Relaxed surfaces of SiBeLi2O4 (I-4)

Miller indices refer to the conventional cell with roughly a = 4.4 Å, c = 7.2 Å. A slab's termination, or an adsorbate's site, needn't be the most stable one. Unless it was free, the lattice is the bulk crystal's, which may come from another functional.

A (112) slab (5 Be, 10 Li, 20 O and 5 Si atoms), relaxed in r2SCAN with the first 16 atoms held:
40
Lattice="4.8491 0 0 0 6.0988 0 0 0 25.9026" pbc="T T F"
O 3.333 1.725 11.772
O 0.912 5.91 11.76
O 0.66 3.238 12.071
O 3.096 4.374 12.066
Li 3.945 0 12.51
Li 1.521 1.525 12.51
Si 3.945 3.049 12.51
Be 1.521 4.574 12.51
O 3.843 2.86 14.131
O 1.416 4.774 14.143
O 3.591 0.189 14.442
O 1.178 1.324 14.437
Si 2.028 0 14.881
Be 4.452 1.525 14.881
Li 2.028 3.049 14.881
Li 4.452 4.574 14.881
Li 0.76 2.133 6.463
O 2.466 1.733 6.949
O 4.528 3.385 7.265
O 2.092 4.376 7.381
Si 2.997 3.04 7.724
Li 2.677 0.078 7.76
Be 0.686 4.264 7.984
O 2.889 2.871 9.36
O 0.403 4.797 9.401
O 2.584 0.195 9.698
O 0.17 1.337 9.724
Si 1.023 0.036 10.144
Be 3.468 1.534 10.123
Li 3.436 4.58 10.131
Li 1.074 2.978 10.183
O 4.429 1.774 16.447
O 1.815 5.815 16.475
O 3.968 4.369 16.878
Be 2.427 4.526 17.041
Li 4.837 0.053 17.087
O 1.518 3.359 17.439
Si 4.736 2.994 17.476
Li 2.438 2.504 18.907
O 4.242 2.617 18.932

A (112) slab (5 Be, 10 Li, 20 O and 5 Si atoms), relaxed in r2SCAN with the first 8 atoms held:
40
Lattice="4.8491 0 0 0 6.0988 0 0 0 24.2941" pbc="T T F"
O 2.32 1.725 11.784
O 4.747 5.91 11.772
O 4.495 3.238 12.084
O 2.082 4.374 12.078
Li 2.931 0 12.522
Li 0.507 1.525 12.522
Si 2.931 3.049 12.522
Be 0.507 4.574 12.522
Li 4.357 1.625 6.875
O 1.368 1.74 7.014
O 3.805 5.973 7.337
O 3.515 3.277 7.359
O 1.087 4.384 7.416
Li 1.882 0.004 7.483
Si 1.95 3.053 7.736
Be 4.385 4.568 7.757
O 1.834 2.838 9.383
O 4.233 4.743 9.472
O 1.557 0.185 9.728
O 3.978 1.315 9.766
Li 4.827 2.99 9.945
Li 2.393 4.585 10.017
Si 4.847 0.002 10.12
Be 2.417 1.506 10.077
O 2.828 2.867 14.179
O 0.417 4.784 14.225
O 2.602 0.195 14.549
O 0.171 1.341 14.526
Li 0.978 3.037 14.761
Li 3.457 4.542 14.84
Si 1.026 0.021 14.906
Be 3.437 1.569 14.916
O 3.326 1.752 16.587
O 0.921 5.91 16.571
O 0.637 3.259 16.91
O 3.075 4.39 16.921
Be 1.535 4.504 16.931
Li 3.906 6.097 17.062
Li 1.534 1.583 17.194
Si 3.915 3.026 17.502

A (101) slab (3 Be, 6 Li, 12 O and 3 Si atoms), relaxed in r2SCAN with the first 8 atoms held:
24
Lattice="4.3125 0 0 -2.1563 4.3433 0 0 0 24.5823" pbc="T T F"
Li 0 1.132 10.774
O 0.803 4.12 11.25
Li 2.156 2.768 11.709
O 1.086 1.276 12.415
Si 2.156 0.061 12.645
O -0.803 3.058 13.108
Be 0 1.698 13.581
O 3.226 0.479 13.809
Li -0.096 3.341 7.297
O 3.015 1.983 7.439
Li -0.163 0.674 8.19
O 1.119 3.423 8.646
Si 2.196 2.202 8.827
O 1.391 0.821 9.219
Be 0.019 3.826 9.893
O -1.064 2.596 10.008
Li 2.157 3.333 14.57
O 0.81 1.979 14.935
Li 2.125 0.684 15.669
O -1.021 3.436 16.144
Si 0.056 2.223 16.413
O 3.625 0.847 16.787
Be 2.049 3.798 17.048
O 1.167 2.653 17.461

A (213) slab (14 Be, 28 Li, 56 O and 14 Si atoms), relaxed in r2SCAN with the first 48 atoms held:
112
Lattice="9.6431 0 0 -1.9286 9.5045 0 0 0 25.8087" pbc="T T F"
Li 2.893 2.027 10.754
O 4.455 3.222 10.76
Li 1.929 6.779 10.754
O 3.491 7.974 10.76
O 6.018 1.054 11.039
O 5.054 5.806 11.039
O 7.116 3.505 11.128
Si 3.857 4.696 11.137
O 6.152 8.257 11.128
Si 2.893 9.448 11.137
Be 5.786 2.614 11.519
Be 4.822 7.366 11.519
O -0.232 1.5 11.62
O -1.197 6.252 11.62
Li 7.714 0.531 11.902
Li 6.75 5.283 11.902
Li 8.679 3.201 12.284
O 0.598 4.396 12.29
Li 7.714 7.953 12.284
O -0.366 9.148 12.29
O 2.161 2.228 12.569
O 1.197 6.98 12.569
Si 0.964 1.118 12.667
O 3.259 4.679 12.658
Si 0 5.87 12.667
O 2.295 9.431 12.658
Be 1.929 3.788 13.049
Be 0.964 8.54 13.049
O 5.554 2.674 13.15
O 4.589 7.426 13.15
Li 3.857 1.705 13.432
Li 2.893 6.457 13.432
O 7.348 0.818 13.82
Li 4.822 4.375 13.815
O 6.384 5.57 13.82
Li 3.857 9.127 13.815
O 7.947 3.402 14.099
O 6.982 8.154 14.099
O 0.366 1.101 14.188
Si 6.75 2.292 14.197
O -0.598 5.853 14.188
Si 5.786 7.044 14.197
Be 8.679 0.209 14.58
Be 7.714 4.962 14.58
O 1.696 3.848 14.68
O 0.732 8.6 14.68
Li 0 2.879 14.962
Li -0.964 7.631 14.962
Li 1.352 4.298 6.433
O 0.758 2.649 6.939
O -0.312 7.194 7.09
Li 8.748 2.228 7.432
O 1.76 5.613 7.648
Li -0.875 8.939 7.578
O 2.479 0.775 7.721
Li 8.098 5.946 7.764
Si 1.879 2.251 8.029
O 3.08 3.391 7.993
Si 0.964 6.995 8.031
O 2.103 8.178 8.012
Be 1.543 9.492 8.549
O 6.468 3.925 8.558
Be 2.565 4.73 8.57
O 5.467 8.624 8.596
Li 4.789 3.146 8.822
Li 3.792 7.906 8.81
O 8.292 2.074 9.213
O 7.341 6.792 9.253
Li 6.97 0.767 9.379
Li 5.962 5.566 9.376
O -1.733 9.372 9.434
O -0.795 4.671 9.451
O 1.311 2.302 9.573
Si 7.665 3.552 9.588
O 0.417 7.008 9.602
Si 6.694 8.264 9.574
O 3.654 0.348 10.049
Be 0 1.418 9.994
Be -0.943 6.192 10.037
O 2.684 5.078 10.058
Li 0.833 4.046 10.403
Li -0.096 8.763 10.441
O 3.423 2.08 15.579
O 4.075 4.667 15.626
O 2.458 6.833 15.58
O 3.11 9.42 15.626
O 6.032 2.349 15.656
O 5.068 7.101 15.657
Li 1.824 0.886 15.754
Be 4.811 1.446 15.821
Si 2.825 3.6 15.835
Li 0.859 5.638 15.753
Be 3.847 6.198 15.821
Si 1.86 8.353 15.835
O 8.432 0.214 16.126
O 7.467 4.965 16.126
Li 5.859 4.158 16.42
Li 4.895 8.91 16.42
O 0.645 1.813 16.996
O -0.32 6.566 16.996
O 2.121 3.929 17.224
O 1.155 8.682 17.224
Si 9.239 0.623 17.489
Be 0.773 3.258 17.535
Si 8.275 5.375 17.489
Be -0.193 8.011 17.535
O -0.478 4.047 17.924
O -1.444 8.799 17.926
O 8.249 1.058 18.646
O 7.285 5.808 18.646
Li 8.127 2.813 18.922
Li 7.163 7.564 18.922

A (123) slab (7 Be, 14 Li, 28 O and 7 Si atoms), relaxed in r2SCAN with the first 21 atoms held:
56
Lattice="4.8491 0 0 -1.9177 9.4505 0 0 0 25.619" pbc="T T F"
Li 2.028 5.331 10.941
O 2.877 7.113 10.939
Li -0.397 3.855 11.324
O 0.212 5.702 11.62
Si 2.028 2.379 11.707
Be 4.452 0.903 12.089
O 2.639 3.846 12.089
O 0.464 2.306 12.179
O 2.877 1.209 12.469
Li 0.11 8.878 12.472
Li 2.534 7.402 12.854
Si 0.11 5.926 13.237
O -1.706 9.249 13.15
Be 2.534 4.45 13.619
O 0.722 7.393 13.619
O 3.395 5.853 13.709
Li 0.11 2.974 14.002
O 0.96 4.755 13.999
Li 2.534 1.498 14.384
O 3.143 3.345 14.68
Si 0.11 0.022 14.767
O 3.672 5.225 6.993
Li -1.159 7.096 7.594
Li 1.469 6.169 8.219
Si -0.973 4.813 8.496
O 2.236 7.933 8.504
O -0.092 3.479 9.061
O -0.227 6.127 9.131
O 2.363 4.603 9.168
Be 1.441 3.401 9.275
Li 3.916 1.804 9.473
Li 1.467 0.261 9.931
O 2.065 2.156 10.052
Si 2.049 8.233 10.074
O 4.528 0.306 10.485
Be -0.394 6.802 10.566
O 0.475 8.225 10.572
O 0.737 1.503 15.125
Be 0.6 8.013 15.189
O 1.477 9.436 15.21
O -0.951 8.318 15.472
Li 3.008 6.614 15.558
Li 0.635 5.111 16.079
O 1.183 6.935 16.24
Si 3.011 3.547 16.314
Be 0.468 2.353 16.415
O 1.456 3.45 16.73
O 3.624 5.011 16.686
O 3.895 2.359 16.98
Li 3.319 0.552 17.137
Si 1.09 7.201 17.889
Be 3.417 5.863 17.989
O 1.6 8.667 18.294
O -0.422 6.919 18.384
O 2.062 6.108 18.589
Li 3.089 7.947 19.15
